Relaxed structures from a DFT study of Cd on Hf's site in HfO2 (P21/c)

They can include metastable forms and reference structures, such as a clean host or a free molecule. Learned potentials proposed many of the starting structures, and made any amorphous part.

A periodic cell (CdHf47O96), relaxed in HSE06:
144
Lattice="-4.2463 10.3485 -5.2284 4.2463 10.3485 5.2284 11.134 -5.1742 -5.2284" pbc="T T T"
Hf 7.776 7.533 -8.892
O 6.105 6.513 -8.06
O 6.599 3.824 -7.84
O 6.674 9.12 -7.729
O 8.525 1.731 -7.038
O 3.397 6.884 -7.045
O 8.499 7.017 -6.999
Hf 5.109 2.807 -6.762
Hf 5.136 7.949 -6.773
Hf -0.018 7.972 -6.758
Cd 7.345 5.291 -6.381
Hf 7.363 0.232 -6.319
Hf 2.219 5.39 -6.315
Hf 2.196 10.552 -6.321
Hf 7.341 10.588 -6.328
O 9.064 -0.881 -6.021
O 3.922 4.304 -6.018
O -1.211 9.436 -5.994
O 3.906 9.46 -6.019
O 9.074 9.53 -6.043
O 9.173 4.305 -5.865
O 10.911 -3.857 -5.37
O 5.758 1.275 -5.368
O 10.902 1.337 -5.337
O 0.649 6.507 -5.346
O 10.882 6.499 -5.311
O 0.631 11.688 -5.339
O 5.754 11.693 -5.341
O 10.898 11.686 -5.34
O 5.782 6.58 -5.23
O 6.162 3.75 -5.067
O 1.116 9.02 -5.102
O 6.231 9.088 -5.139
O 8.089 0.881 -4.445
O 2.967 6.059 -4.426
O -2.165 11.229 -4.426
O 2.941 11.25 -4.436
O 8.075 11.238 -4.435
Hf 9.788 10.145 -4.159
Hf 4.622 10.169 -4.163
Hf 9.803 -0.218 -4.136
Hf 9.902 4.889 -4.068
Hf 4.699 4.961 -4.15
Hf -0.464 10.131 -4.126
Hf 9.799 15.31 -4.136
Hf 6.893 2.35 -3.71
Hf 12.056 2.353 -3.693
Hf 1.773 7.542 -3.699
Hf 12.06 7.553 -3.713
Hf 6.76 7.696 -3.737
Hf 1.755 12.732 -3.683
Hf 6.886 12.729 -3.699
Hf 12.012 12.739 -3.698
O 7.991 6.008 -3.484
O 8.584 -1.674 -3.398
O 8.636 3.42 -3.4
O 3.478 3.471 -3.412
O 3.501 8.637 -3.399
O 8.601 8.617 -3.434
O -1.66 8.674 -3.359
O -1.626 13.815 -3.424
O 3.451 13.874 -3.393
O 8.539 13.851 -3.4
O 5.318 1.235 -2.741
O 10.464 1.265 -2.724
O 0.213 6.428 -2.727
O 10.526 6.434 -2.722
O 0.199 11.609 -2.715
O 5.312 11.596 -2.726
O 10.461 11.571 -2.735
O 5.33 16.777 -2.744
O 5.367 6.451 -2.646
O 5.791 -1.266 -2.506
O 0.695 3.911 -2.497
O 5.783 3.893 -2.492
O 10.944 3.909 -2.484
O 0.678 9.095 -2.482
O 5.813 9.077 -2.502
O 10.941 9.083 -2.497
O 0.684 14.276 -2.504
O 5.787 14.264 -2.498
O 7.895 6.549 -2.142
O 2.553 17.172 -1.876
O 2.526 1.682 -1.841
O 7.633 1.685 -1.814
O 12.784 1.726 -1.813
O 2.514 6.882 -1.803
O 12.8 6.885 -1.817
O 7.651 12.024 -1.831
O 2.522 12.056 -1.828
Hf 9.467 8.002 -1.556
Hf -0.874 2.8 -1.517
Hf 4.204 2.784 -1.539
Hf 9.337 2.785 -1.522
Hf -0.903 8.004 -1.494
Hf 4.203 7.968 -1.503
Hf -0.925 13.146 -1.524
Hf 4.228 13.164 -1.526
Hf 1.331 0.207 -1.084
Hf 6.387 5.3 -1.066
Hf 1.324 5.378 -1.086
Hf 11.614 5.398 -1.077
Hf 1.327 10.572 -1.082
Hf 6.463 10.567 -1.087
Hf 1.331 15.733 -1.078
O 8.122 4.238 -0.771
O 3.055 4.295 -0.797
O 13.304 4.29 -0.794
O 8.122 9.331 -0.804
O 3.051 9.487 -0.801
O 3.034 14.626 -0.774
O 4.876 6.491 -0.091
O 10.013 6.517 -0.144
O 4.902 11.681 -0.123
O 0.241 3.843 0.123
O 5.371 3.859 0.114
O 10.465 3.861 0.111
O 5.357 9.011 0.105
O 10.498 9.011 0.097
O 0.238 14.198 0.127
O 5.361 14.195 0.113
O 0.251 19.368 0.084
O 0.334 9.018 0.167
O 7.281 6.188 0.619
O 2.081 6.043 0.801
O 12.316 6.058 0.787
O 2.101 11.247 0.785
O 7.224 11.224 0.762
O 2.097 16.426 0.782
Hf 3.78 4.958 1.106
Hf 8.918 4.97 1.064
Hf 3.801 10.138 1.085
Hf 8.923 10.114 1.072
Hf 3.795 15.317 1.09
Hf 11.155 7.546 1.532
Hf 6.022 7.552 1.52
Hf 6.024 12.721 1.514
O 2.63 8.642 1.818
O 7.71 8.671 1.845
O 2.617 13.833 1.831
O 4.455 6.437 2.506
O 4.456 11.606 2.485
O 4.943 9.093 2.717
Hf 3.371 7.984 3.701

A periodic cell (CdHf47O96, charge -2), relaxed in HSE06:
144
Lattice="-4.2463 10.3485 -5.2284 4.2463 10.3485 5.2284 11.134 -5.1742 -5.2284" pbc="T T T"
Hf 7.778 7.547 -8.919
O 6.214 6.413 -7.953
O 6.698 3.908 -7.76
O 6.693 9.079 -7.714
O 8.528 1.717 -7.049
O 3.4 6.867 -7.045
O 8.525 6.894 -7.041
Hf 5.113 2.795 -6.751
Hf -0.001 7.992 -6.763
Hf 5.111 7.978 -6.752
Hf 7.345 0.225 -6.293
Hf 2.206 5.387 -6.316
Hf 7.323 5.372 -6.31
Hf 2.209 10.589 -6.32
Hf 7.338 10.564 -6.313
O 9.081 -0.897 -6.067
O 3.861 4.258 -6.021
O 9.064 4.31 -6.035
O 3.925 9.449 -6.014
O -1.194 9.483 -6.025
O 9.061 9.473 -6.02
O 5.671 1.245 -5.454
O 10.906 11.682 -5.359
O 10.895 -3.849 -5.339
O 10.901 1.336 -5.341
O 0.631 6.505 -5.343
O 5.762 6.532 -5.343
O 10.917 6.532 -5.343
O 0.633 11.691 -5.297
O 5.789 11.667 -5.323
O 6.168 3.929 -5.22
O 1.106 9.009 -5.111
O 6.256 9.028 -5.11
O 8.092 0.748 -4.462
O 2.946 6.053 -4.432
O 8.084 6.059 -4.437
O -2.174 11.219 -4.419
O 2.92 11.176 -4.365
O 8.103 11.238 -4.434
Hf 9.778 -0.215 -4.157
Hf 4.67 4.946 -4.146
Hf 9.813 4.964 -4.133
Hf -0.448 10.137 -4.137
Hf 4.665 10.135 -4.142
Hf 9.808 10.137 -4.136
Hf 9.806 15.297 -4.142
Cd 6.915 2.432 -3.721
Hf 12.017 2.378 -3.69
Hf 1.77 7.544 -3.702
Hf 6.9 7.549 -3.71
Hf 12.027 7.55 -3.696
Hf 1.767 12.716 -3.694
Hf 6.895 12.715 -3.704
Hf 12.03 12.722 -3.707
O 8.644 -1.761 -3.424
O 3.464 3.458 -3.419
O 8.769 3.506 -3.366
O -1.627 8.633 -3.416
O 3.487 8.628 -3.411
O 8.616 8.651 -3.406
O -1.636 13.813 -3.411
O 3.487 13.803 -3.418
O 8.61 13.815 -3.414
O 10.469 11.614 -2.764
O 10.471 1.243 -2.719
O 0.2 6.43 -2.729
O 10.456 6.433 -2.721
O 5.321 6.481 -2.748
O 0.194 11.602 -2.712
O 5.31 11.613 -2.729
O 5.322 16.779 -2.73
O 5.199 1.187 -2.627
O 5.841 -1.277 -2.503
O 0.674 3.923 -2.505
O 11.039 3.923 -2.481
O 5.695 4.024 -2.455
O 0.68 9.095 -2.497
O 5.799 9.11 -2.503
O 10.931 9.087 -2.499
O 0.674 14.268 -2.492
O 5.794 14.268 -2.504
O 2.479 1.738 -1.798
O 12.792 1.697 -1.819
O 2.513 6.886 -1.812
O 7.642 6.883 -1.824
O 12.778 6.878 -1.819
O 2.504 12.08 -1.791
O 7.625 12.052 -1.829
O 2.519 17.249 -1.807
O 7.678 1.689 -1.645
Hf -0.882 2.794 -1.531
Hf 4.251 2.791 -1.54
Hf 9.334 2.803 -1.531
Hf -0.899 7.98 -1.521
Hf 4.235 7.975 -1.537
Hf 9.355 7.982 -1.518
Hf 4.233 13.148 -1.529
Hf -0.899 13.153 -1.523
Hf 1.338 0.22 -1.085
Hf 1.336 5.383 -1.077
Hf 6.447 5.398 -1.093
Hf 11.594 5.382 -1.088
Hf 1.331 10.567 -1.083
Hf 6.466 10.56 -1.082
Hf 1.338 15.742 -1.093
O 3.043 4.298 -0.789
O 8.168 4.32 -0.789
O 13.322 4.295 -0.799
O 8.144 9.44 -0.787
O 3.053 9.483 -0.809
O 3.055 14.66 -0.812
O 4.886 6.507 -0.12
O 10.015 6.494 -0.113
O 4.88 11.676 -0.117
O 0.254 3.833 0.109
O 5.366 3.843 0.134
O 10.485 3.841 0.117
O 0.249 9.022 0.108
O 5.359 9.012 0.113
O 10.487 8.99 0.111
O 0.246 14.205 0.12
O 5.348 14.185 0.114
O 0.249 19.362 0.104
O 12.334 6.035 0.801
O 2.079 6.053 0.802
O 7.202 6.058 0.814
O 2.072 11.211 0.809
O 7.187 11.215 0.804
O 2.078 16.392 0.798
Hf 3.793 4.957 1.08
Hf 8.915 4.958 1.082
Hf 3.793 10.13 1.083
Hf 8.956 10.177 1.095
Hf 3.793 15.308 1.086
Hf 11.148 7.541 1.526
Hf 6.037 7.559 1.529
Hf 6.019 12.717 1.528
O 2.629 8.621 1.803
O 7.746 8.653 1.824
O 2.62 13.795 1.794
O 4.464 6.431 2.491
O 4.44 11.594 2.494
O 4.933 9.097 2.726
Hf 3.361 7.974 3.692

A periodic cell (CdHf47O96), relaxed in DD-r2SCAN (22% exact exchange):
144
Lattice="-4.2408 10.328 -5.2028 4.2408 10.328 5.2028 11.0645 -5.164 -5.2028" pbc="T T T"
Hf 7.709 7.519 -8.842
O 6.047 6.492 -8.006
O 6.548 3.819 -7.797
O 6.623 9.102 -7.693
O 8.445 1.747 -6.979
O 3.345 6.888 -6.989
O 8.417 7.024 -6.935
Hf 5.066 2.797 -6.723
Hf 5.09 7.929 -6.733
Hf -0.037 7.952 -6.719
Hf 7.305 0.227 -6.284
Cd 7.286 5.281 -6.345
Hf 2.186 5.374 -6.28
Hf 2.164 10.527 -6.286
Hf 7.285 10.561 -6.294
O 9.017 -0.859 -6.007
O 3.898 4.312 -6.001
O -1.211 9.434 -5.975
O 3.881 9.458 -6.001
O 9.03 9.535 -6.032
O 9.12 4.316 -5.848
O 10.834 -3.849 -5.331
O 5.705 1.273 -5.332
O 10.825 1.335 -5.301
O 0.622 6.493 -5.309
O 10.808 6.487 -5.276
O 0.604 11.664 -5.303
O 5.702 11.669 -5.305
O 10.822 11.663 -5.303
O 5.732 6.564 -5.199
O 1.101 8.997 -5.078
O 6.189 9.065 -5.116
O 6.125 3.742 -5.042
O 8.02 0.857 -4.401
O 2.925 6.027 -4.382
O -2.184 11.185 -4.379
O 2.899 11.205 -4.391
O 8.006 11.19 -4.391
Hf 9.743 -0.215 -4.111
Hf 4.665 4.953 -4.125
Hf -0.473 10.113 -4.1
Hf 4.589 10.148 -4.136
Hf 9.729 10.128 -4.135
Hf 9.74 15.28 -4.11
Hf 9.838 4.883 -4.046
Hf 6.845 2.347 -3.687
Hf 11.983 2.351 -3.67
Hf 1.75 7.528 -3.676
Hf 11.988 7.539 -3.691
Hf 6.72 7.677 -3.721
Hf 1.732 12.708 -3.66
Hf 6.838 12.703 -3.677
Hf 11.94 12.715 -3.675
O 8.544 -1.692 -3.395
O 3.463 3.444 -3.407
O 8.594 3.396 -3.396
O 7.925 5.973 -3.444
O -1.649 8.636 -3.354
O 3.486 8.598 -3.394
O 8.563 8.576 -3.438
O -1.613 13.759 -3.42
O 3.434 13.827 -3.388
O 8.501 13.798 -3.4
O 5.275 1.229 -2.718
O 10.396 1.258 -2.702
O 0.194 6.413 -2.702
O 10.459 6.417 -2.701
O 10.393 11.545 -2.712
O 0.181 11.582 -2.691
O 5.268 11.569 -2.703
O 5.287 16.74 -2.721
O 5.326 6.436 -2.628
O 5.761 -1.263 -2.494
O 0.689 3.904 -2.485
O 5.751 3.885 -2.479
O 10.888 3.902 -2.473
O 0.673 9.077 -2.47
O 5.784 9.057 -2.491
O 10.884 9.066 -2.487
O 0.677 14.248 -2.49
O 5.757 14.235 -2.486
O 7.838 6.551 -2.114
O 2.493 1.696 -1.81
O 7.576 1.7 -1.784
O 12.697 1.745 -1.78
O 2.48 6.887 -1.77
O 12.714 6.893 -1.783
O 7.593 12.015 -1.802
O 2.488 12.05 -1.795
O 2.52 17.154 -1.844
Hf -0.874 2.789 -1.504
Hf 4.18 2.775 -1.525
Hf 9.288 2.775 -1.51
Hf 4.178 7.947 -1.491
Hf -0.903 7.984 -1.481
Hf 9.419 7.981 -1.546
Hf -0.925 13.114 -1.509
Hf 4.203 13.133 -1.512
Hf 1.318 0.202 -1.073
Hf 6.352 5.287 -1.061
Hf 1.311 5.363 -1.075
Hf 11.551 5.381 -1.067
Hf 1.316 10.546 -1.073
Hf 6.423 10.541 -1.077
Hf 1.317 15.696 -1.068
O 8.092 4.246 -0.781
O 3.049 4.304 -0.805
O 13.252 4.302 -0.806
O 8.086 9.321 -0.811
O 3.048 9.487 -0.811
O 3.029 14.615 -0.781
O 4.845 6.477 -0.083
O 9.957 6.504 -0.134
O 4.869 11.657 -0.112
O 0.244 3.829 0.124
O 5.349 3.845 0.116
O 10.42 3.849 0.11
O 5.336 8.988 0.105
O 10.452 8.991 0.095
O 0.241 14.165 0.126
O 5.341 14.162 0.113
O 0.255 19.325 0.085
O 0.334 8.996 0.164
O 7.236 6.16 0.636
O 2.054 6.005 0.824
O 12.242 6.022 0.807
O 2.076 11.2 0.806
O 7.176 11.182 0.778
O 2.073 16.37 0.804
Hf 3.764 4.948 1.107
Hf 8.879 4.961 1.064
Hf 3.786 10.119 1.085
Hf 8.882 10.094 1.072
Hf 3.78 15.288 1.092
Hf 5.993 7.537 1.518
Hf 11.102 7.532 1.528
Hf 5.997 12.697 1.512
O 2.636 8.6 1.794
O 7.688 8.636 1.828
O 2.624 13.781 1.809
O 4.432 6.42 2.504
O 4.433 11.579 2.483
O 4.93 9.076 2.705
Hf 3.365 7.963 3.689

A periodic cell (CdHf47O96, charge -2), relaxed in DD-r2SCAN (22% exact exchange):
144
Lattice="-4.2408 10.328 -5.2028 4.2408 10.328 5.2028 11.0645 -5.164 -5.2028" pbc="T T T"
Hf 7.71 7.536 -8.875
O 6.152 6.398 -7.908
O 6.648 3.903 -7.726
O 6.641 9.065 -7.682
O 8.449 1.736 -6.992
O 3.345 6.877 -6.99
O 8.446 6.903 -6.985
Hf 5.069 2.787 -6.716
Hf -0.022 7.973 -6.728
Hf 5.066 7.959 -6.719
Hf 7.287 0.223 -6.259
Hf 2.172 5.374 -6.284
Hf 7.267 5.358 -6.278
Hf 7.281 10.54 -6.282
Hf 2.174 10.565 -6.289
O 9.035 -0.867 -6.057
O 3.838 4.273 -6.012
O 9.017 4.325 -6.025
O -1.194 9.484 -6.013
O 3.902 9.456 -6.007
O 9.013 9.476 -6.01
O 5.623 1.249 -5.417
O 10.818 -3.838 -5.307
O 10.823 1.335 -5.308
O 0.603 6.495 -5.31
O 5.71 6.521 -5.311
O 10.839 6.52 -5.31
O 5.736 11.647 -5.293
O 0.606 11.67 -5.267
O 10.828 11.66 -5.326
O 6.128 3.919 -5.196
O 1.091 8.99 -5.091
O 6.214 9.007 -5.09
O 8.017 0.72 -4.413
O 2.901 6.019 -4.391
O 8.014 6.022 -4.393
O -2.193 11.176 -4.378
O 8.033 11.193 -4.393
O 2.874 11.13 -4.323
Hf 9.717 -0.21 -4.133
Hf 4.636 4.94 -4.125
Hf 9.752 4.954 -4.11
Hf -0.458 10.12 -4.116
Hf 4.628 10.119 -4.122
Hf 9.749 10.12 -4.115
Hf 9.746 15.271 -4.12
Cd 6.865 2.427 -3.703
Hf 11.943 2.377 -3.672
Hf 1.747 7.533 -3.683
Hf 6.852 7.537 -3.691
Hf 11.954 7.539 -3.677
Hf 1.745 12.693 -3.678
Hf 6.847 12.694 -3.685
Hf 11.958 12.7 -3.688
O 8.607 -1.782 -3.428
O 3.451 3.431 -3.42
O 8.736 3.463 -3.376
O -1.616 8.594 -3.416
O 3.473 8.588 -3.414
O 8.578 8.611 -3.409
O -1.625 13.764 -3.412
O 3.475 13.753 -3.423
O 8.572 13.765 -3.416
O 10.403 1.239 -2.698
O 0.183 6.415 -2.708
O 10.389 6.419 -2.702
O 5.279 6.465 -2.728
O 0.177 11.577 -2.693
O 5.268 11.587 -2.71
O 10.402 11.59 -2.743
O 5.28 16.743 -2.711
O 5.161 1.182 -2.612
O 5.808 -1.272 -2.496
O 0.668 3.917 -2.497
O 10.98 3.921 -2.474
O 0.674 9.079 -2.49
O 5.768 9.093 -2.496
O 10.875 9.073 -2.49
O 0.669 14.242 -2.486
O 5.762 14.242 -2.497
O 5.668 4.015 -2.449
O 12.707 1.716 -1.79
O 2.448 1.754 -1.771
O 2.479 6.895 -1.783
O 7.582 6.893 -1.795
O 12.693 6.888 -1.789
O 7.566 12.05 -1.801
O 2.469 12.079 -1.764
O 2.484 17.236 -1.778
O 7.608 1.719 -1.61
Hf -0.883 2.787 -1.522
Hf 4.227 2.783 -1.533
Hf 9.281 2.793 -1.524
Hf -0.898 7.961 -1.512
Hf 4.209 7.956 -1.528
Hf 9.306 7.963 -1.51
Hf -0.898 13.124 -1.514
Hf 4.207 13.119 -1.521
Hf 1.325 0.217 -1.079
Hf 1.322 5.37 -1.071
Hf 6.409 5.384 -1.089
Hf 11.53 5.369 -1.081
Hf 1.318 10.543 -1.078
Hf 6.427 10.537 -1.077
Hf 1.324 15.707 -1.088
O 3.038 4.31 -0.803
O 8.143 4.338 -0.808
O 13.268 4.309 -0.813
O 8.114 9.442 -0.803
O 3.049 9.487 -0.824
O 3.051 14.653 -0.827
O 4.853 6.497 -0.114
O 9.958 6.485 -0.106
O 4.847 11.656 -0.111
O 0.257 3.823 0.105
O 5.345 3.834 0.127
O 10.439 3.831 0.111
O 0.254 9.002 0.102
O 5.337 8.993 0.107
O 10.439 8.97 0.104
O 0.25 14.174 0.114
O 5.327 14.156 0.109
O 0.253 19.321 0.099
O 2.054 6.02 0.818
O 7.151 6.023 0.83
O 12.258 6 0.819
O 2.047 11.169 0.824
O 7.138 11.172 0.819
O 2.053 16.337 0.814
Hf 3.777 4.95 1.076
Hf 8.874 4.952 1.077
Hf 3.777 10.114 1.078
Hf 8.914 10.158 1.091
Hf 3.777 15.281 1.083
Hf 6.008 7.547 1.521
Hf 11.095 7.53 1.518
Hf 5.991 12.695 1.521
O 2.633 8.583 1.776
O 7.724 8.614 1.797
O 2.626 13.746 1.767
O 4.44 6.416 2.485
O 4.418 11.57 2.489
O 4.921 9.081 2.708
Hf 3.355 7.955 3.675

A periodic cell (CdHf47O96), relaxed in r2SCAN:
144
Lattice="-4.2421 10.3633 -5.2226 4.2421 10.3633 5.2226 11.0983 -5.1817 -5.2226" pbc="T T T"
Hf 7.74 7.54 -8.878
O 6.071 6.513 -8.037
O 6.579 3.832 -7.823
O 6.654 9.134 -7.721
O 8.478 1.754 -7.003
O 3.366 6.912 -7.013
O 8.451 7.05 -6.963
Hf 5.115 7.961 -6.758
Hf 5.09 2.811 -6.747
Hf -0.025 7.984 -6.743
Cd 7.312 5.305 -6.36
Hf 7.331 0.234 -6.31
Hf 2.2 5.397 -6.306
Hf 2.177 10.568 -6.311
Hf 7.31 10.603 -6.32
O 9.06 9.57 -6.059
O 9.046 -0.861 -6.033
O 3.915 4.327 -6.026
O -1.205 9.468 -6.001
O 3.898 9.49 -6.027
O 9.151 4.33 -5.872
O 10.864 -3.861 -5.353
O 5.724 1.28 -5.355
O 10.855 1.34 -5.324
O 0.628 6.516 -5.332
O 10.838 6.51 -5.298
O 0.611 11.705 -5.325
O 5.721 11.71 -5.328
O 10.853 11.705 -5.326
O 5.746 6.588 -5.22
O 6.151 3.755 -5.058
O 1.115 9.027 -5.094
O 6.217 9.096 -5.135
O 8.048 0.859 -4.415
O 2.939 6.046 -4.396
O -2.18 11.223 -4.394
O 2.914 11.243 -4.406
O 8.034 11.229 -4.406
Hf 4.607 10.178 -4.151
Hf 9.759 10.157 -4.15
Hf 9.774 -0.221 -4.125
Hf 9.869 4.895 -4.058
Hf 4.682 4.965 -4.136
Hf -0.466 10.143 -4.114
Hf 9.771 15.329 -4.123
Hf 6.865 2.349 -3.702
Hf 12.015 2.354 -3.686
Hf 1.758 7.549 -3.692
Hf 12.02 7.56 -3.707
Hf 6.738 7.701 -3.733
Hf 1.74 12.747 -3.675
Hf 6.858 12.741 -3.693
Hf 11.971 12.754 -3.69
O 7.94 5.985 -3.46
O 8.589 8.604 -3.455
O 8.568 -1.699 -3.412
O 8.618 3.406 -3.413
O 3.474 3.455 -3.422
O 3.496 8.628 -3.409
O -1.649 8.664 -3.369
O -1.612 13.806 -3.437
O 8.525 13.845 -3.416
O 3.448 13.873 -3.404
O 5.288 1.232 -2.73
O 10.421 1.262 -2.715
O 0.196 6.433 -2.715
O 10.484 6.439 -2.714
O 0.183 11.621 -2.704
O 5.282 11.606 -2.715
O 10.418 11.584 -2.725
O 5.3 16.796 -2.733
O 5.333 6.455 -2.64
O 5.782 -1.267 -2.501
O 0.698 3.917 -2.492
O 5.771 3.896 -2.486
O 10.921 3.916 -2.48
O 0.682 9.108 -2.477
O 5.804 9.088 -2.499
O 10.919 9.099 -2.494
O 0.688 14.297 -2.497
O 5.779 14.283 -2.493
O 7.855 6.585 -2.104
O 2.503 1.701 -1.814
O 7.597 1.706 -1.789
O 12.73 1.753 -1.784
O 2.489 6.911 -1.774
O 12.748 6.917 -1.788
O 2.498 12.092 -1.8
O 7.615 12.057 -1.807
O 2.529 17.216 -1.847
Hf 9.447 8.014 -1.551
Hf -0.872 2.804 -1.508
Hf 4.192 2.788 -1.529
Hf 9.313 2.79 -1.515
Hf -0.9 8.015 -1.485
Hf 4.191 7.978 -1.495
Hf -0.923 13.163 -1.513
Hf 4.217 13.183 -1.517
Hf 1.32 0.207 -1.079
Hf 6.365 5.308 -1.067
Hf 1.313 5.385 -1.081
Hf 11.579 5.406 -1.073
Hf 1.318 10.587 -1.078
Hf 6.439 10.582 -1.083
Hf 1.321 15.755 -1.073
O 3.055 4.319 -0.81
O 8.111 4.261 -0.787
O 13.283 4.318 -0.811
O 8.106 9.354 -0.819
O 3.054 9.52 -0.817
O 3.037 14.667 -0.788
O 4.852 6.501 -0.085
O 9.978 6.528 -0.136
O 4.877 11.698 -0.115
O 0.249 3.842 0.126
O 5.364 3.858 0.118
O 10.447 3.862 0.112
O 5.351 9.018 0.107
O 10.481 9.022 0.099
O 0.246 14.213 0.128
O 5.357 14.21 0.115
O 0.259 19.391 0.089
O 0.339 9.027 0.168
O 7.251 6.177 0.643
O 2.059 6.025 0.829
O 12.27 6.042 0.813
O 2.082 11.238 0.811
O 7.193 11.22 0.782
O 2.078 16.425 0.81
Hf 3.773 4.96 1.113
Hf 8.9 4.972 1.069
Hf 3.795 10.148 1.091
Hf 8.903 10.124 1.078
Hf 3.788 15.336 1.097
Hf 6.002 7.558 1.522
Hf 11.122 7.553 1.532
Hf 6.006 12.735 1.516
O 2.638 8.629 1.798
O 7.702 8.664 1.83
O 2.627 13.827 1.812
O 4.434 6.441 2.511
O 4.435 11.618 2.491
O 4.941 9.107 2.718
Hf 3.368 7.995 3.704

A periodic cell (CdHf47O96, charge -2), relaxed in r2SCAN:
144
Lattice="-4.2421 10.3633 -5.2226 4.2421 10.3633 5.2226 11.0983 -5.1817 -5.2226" pbc="T T T"
Hf 7.74 7.557 -8.911
O 6.176 6.419 -7.94
O 6.679 3.916 -7.753
O 6.672 9.096 -7.709
O 8.481 1.743 -7.016
O 3.366 6.901 -7.015
O 8.478 6.927 -7.009
Hf -0.01 8.005 -6.753
Hf 5.093 2.801 -6.741
Hf 5.09 7.991 -6.743
Hf 7.313 0.228 -6.286
Hf 2.185 5.397 -6.311
Hf 7.292 5.381 -6.305
Hf 2.188 10.605 -6.314
Hf 7.306 10.581 -6.308
O 9.064 -0.871 -6.083
O 3.854 4.288 -6.037
O 9.045 4.338 -6.049
O -1.188 9.517 -6.038
O 3.919 9.488 -6.031
O 9.042 9.509 -6.035
O 5.641 1.254 -5.439
O 10.848 -3.851 -5.329
O 10.853 1.34 -5.33
O 0.609 6.519 -5.333
O 5.727 6.544 -5.334
O 10.87 6.543 -5.333
O 0.612 11.711 -5.289
O 5.754 11.686 -5.315
O 10.858 11.701 -5.348
O 6.152 3.934 -5.214
O 1.106 9.02 -5.109
O 6.24 9.037 -5.107
O 8.044 0.72 -4.429
O 2.916 6.04 -4.406
O 8.041 6.042 -4.408
O -2.189 11.214 -4.392
O 8.06 11.231 -4.407
O 2.891 11.17 -4.339
Hf 9.748 -0.216 -4.148
Hf 4.653 4.954 -4.139
Hf 9.784 4.967 -4.125
Hf 4.648 10.148 -4.135
Hf 9.779 10.15 -4.129
Hf -0.451 10.15 -4.13
Hf 9.776 15.318 -4.134
Cd 6.883 2.432 -3.718
Hf 11.974 2.381 -3.687
Hf 1.755 7.554 -3.699
Hf 6.872 7.558 -3.707
Hf 11.986 7.56 -3.693
Hf 1.754 12.732 -3.693
Hf 6.867 12.732 -3.701
Hf 11.989 12.738 -3.704
O 8.631 -1.789 -3.443
O 3.463 3.442 -3.435
O 8.761 3.475 -3.389
O -1.616 8.623 -3.432
O 3.484 8.618 -3.429
O 8.602 8.64 -3.425
O -1.625 13.811 -3.427
O 3.486 13.8 -3.437
O 8.595 13.812 -3.431
O 10.426 11.628 -2.755
O 10.428 1.242 -2.71
O 0.184 6.436 -2.721
O 10.413 6.441 -2.714
O 5.291 6.486 -2.741
O 0.178 11.616 -2.706
O 5.281 11.626 -2.723
O 5.292 16.8 -2.724
O 5.171 1.186 -2.623
O 5.829 -1.275 -2.503
O 0.678 3.931 -2.504
O 11.014 3.935 -2.481
O 5.689 4.029 -2.457
O 0.683 9.111 -2.497
O 5.788 9.125 -2.504
O 10.908 9.105 -2.497
O 0.678 14.291 -2.493
O 5.783 14.292 -2.505
O 12.74 1.723 -1.794
O 2.458 1.761 -1.775
O 2.489 6.918 -1.788
O 7.604 6.917 -1.8
O 12.728 6.911 -1.794
O 2.48 12.119 -1.769
O 7.587 12.092 -1.805
O 2.495 17.296 -1.783
O 7.632 1.722 -1.617
Hf -0.879 2.801 -1.526
Hf 4.24 2.798 -1.536
Hf 9.307 2.808 -1.526
Hf -0.896 7.994 -1.516
Hf 4.223 7.988 -1.532
Hf 9.331 7.995 -1.514
Hf -0.897 13.174 -1.518
Hf 4.221 13.169 -1.525
Hf 1.328 0.222 -1.085
Hf 1.325 5.393 -1.077
Hf 6.424 5.408 -1.094
Hf 11.557 5.393 -1.087
Hf 1.321 10.584 -1.084
Hf 6.442 10.578 -1.083
Hf 1.328 15.766 -1.094
O 3.044 4.325 -0.809
O 13.298 4.324 -0.818
O 8.16 4.352 -0.813
O 3.055 9.519 -0.829
O 8.133 9.476 -0.809
O 3.057 14.703 -0.832
O 4.861 6.52 -0.116
O 9.977 6.507 -0.109
O 4.855 11.697 -0.113
O 0.262 3.835 0.107
O 5.36 3.846 0.13
O 10.466 3.843 0.113
O 0.258 9.033 0.105
O 5.353 9.023 0.11
O 10.466 9 0.107
O 0.254 14.222 0.117
O 5.343 14.204 0.111
O 0.257 19.386 0.102
O 2.059 6.041 0.823
O 7.168 6.044 0.835
O 12.286 6.02 0.824
O 2.053 11.207 0.829
O 7.155 11.21 0.824
O 2.058 16.394 0.819
Hf 3.785 4.962 1.082
Hf 8.895 4.964 1.083
Hf 3.785 10.143 1.084
Hf 8.935 10.189 1.097
Hf 3.786 15.329 1.088
Hf 6.017 7.568 1.526
Hf 11.117 7.551 1.522
Hf 6.001 12.734 1.525
O 2.634 8.613 1.781
O 7.738 8.644 1.801
O 2.627 13.794 1.772
O 4.443 6.438 2.493
O 4.42 11.609 2.496
O 4.931 9.113 2.721
Hf 3.358 7.987 3.691
